Relaxed structures: P63/mmc Zr(0001) on P63/mmc Hf(0001)

7 cells of Zr(0001) on 7 of Hf(0001), with [5-1-40] along [5-4-10]; the film is strained by −1.7% and −1.7% in the plane and +1.1% along its normal. The learned potential PET-MAD placed the film on the substrate, for up to three pairs of terminations. DFT then relaxed up to 6 Å on each side of the interface, with the rest of the substrate held and the rest of the film rigid, and the same atoms of each slab alone.

The interface (Hf35Zr35), relaxed in r2SCAN+rVV10:
70
Lattice="-1.5914 8.269 0 -6.3655 -5.5126 0 0 0 36" pbc="T T F"
Hf -6.369 -1.838 6.544
Hf -3.186 -1.838 6.544
Hf -4.778 0.919 6.544
Hf -1.595 0.919 6.544
Hf -6.369 3.675 6.544
Hf -3.186 3.675 6.544
Hf -1.595 6.431 6.544
Hf -6.366 -3.676 8.965
Hf -4.775 -0.92 8.965
Hf -1.592 -0.92 8.965
Hf -6.366 1.836 8.965
Hf -3.183 1.836 8.965
Hf -4.775 4.593 8.965
Hf -1.592 4.593 8.965
Hf -6.365 -1.837 11.527
Hf -3.183 -1.837 11.527
Hf -4.774 0.919 11.527
Hf -1.591 0.919 11.527
Hf -6.365 3.675 11.527
Hf -3.183 3.675 11.527
Hf -1.591 6.431 11.527
Hf -6.364 -3.652 14.032
Hf -6.37 1.847 14.044
Hf -3.163 1.839 14.034
Hf -1.617 4.594 14.03
Hf -4.798 -0.898 14.057
Hf -1.575 -0.901 14.054
Hf -4.782 4.575 14.062
Hf -3.178 -1.837 16.435
Hf -6.392 -1.783 16.537
Hf -1.511 0.893 16.529
Hf -4.748 0.974 16.498
Hf -3.233 3.616 16.549
Hf -6.441 3.665 16.505
Hf -1.55 6.369 16.503
Zr -6.152 -3.121 19.22
Zr -5.769 0.113 19.184
Zr -2.82 1.374 19.2
Zr -5.154 3.239 19.184
Zr -2.177 4.501 19.212
Zr -1.829 7.702 19.165
Zr -3.189 -1.837 19.298
Zr -5.061 -1.586 21.75
Zr -2.06 -0.367 21.737
Zr -4.106 4.697 21.743
Zr -4.575 1.553 21.784
Zr -1.616 2.746 21.753
Zr -7.051 3.526 21.788
Zr -1.183 5.921 21.794
Zr -6.153 -3.024 24.383
Zr -3.197 -1.843 24.383
Zr -5.698 0.126 24.383
Zr -2.743 1.307 24.383
Zr -5.243 3.276 24.383
Zr -2.288 4.457 24.383
Zr -1.833 7.607 24.383
Zr -5.473 -4.733 27.005
Zr -5.018 -1.583 27.005
Zr -2.063 -0.402 27.005
Zr -4.564 1.567 27.005
Zr -1.608 2.748 27.005
Zr -4.109 4.717 27.005
Zr -1.154 5.899 27.005
Zr -6.156 -3.034 29.457
Zr -3.2 -1.853 29.457
Zr -5.701 0.116 29.457
Zr -2.746 1.297 29.457
Zr -5.246 3.266 29.457
Zr -2.291 4.447 29.457
Zr -1.836 7.598 29.457

The strained slab of P63/mmc Zr(0001) alone (Zr35), relaxed in r2SCAN+rVV10:
35
Lattice="-1.5914 8.269 0 -6.3655 -5.5126 0 0 0 24" pbc="T T F"
Zr -6.076 -2.978 6.903
Zr -3.121 -1.799 6.9
Zr -5.619 0.172 6.903
Zr -2.666 1.357 6.902
Zr -5.167 3.323 6.902
Zr -2.212 4.504 6.903
Zr -1.755 7.654 6.901
Zr -5.489 -4.719 9.339
Zr -5.034 -1.569 9.339
Zr -2.08 -0.388 9.337
Zr -4.579 1.582 9.34
Zr -1.624 2.763 9.341
Zr -4.126 4.732 9.339
Zr -1.169 5.913 9.34
Zr -6.147 -3.022 12.002
Zr -3.192 -1.841 12.002
Zr -5.692 0.128 12.002
Zr -2.737 1.309 12.002
Zr -5.238 3.278 12.002
Zr -2.282 4.459 12.002
Zr -1.828 7.609 12.002
Zr -5.467 -4.731 14.624
Zr -5.013 -1.581 14.624
Zr -2.057 -0.4 14.624
Zr -4.558 1.569 14.624
Zr -1.603 2.75 14.624
Zr -4.103 4.719 14.624
Zr -1.148 5.901 14.624
Zr -6.15 -3.032 17.076
Zr -3.195 -1.851 17.076
Zr -5.695 0.118 17.076
Zr -2.74 1.299 17.076
Zr -5.241 3.268 17.076
Zr -2.285 4.449 17.076
Zr -1.831 7.599 17.076
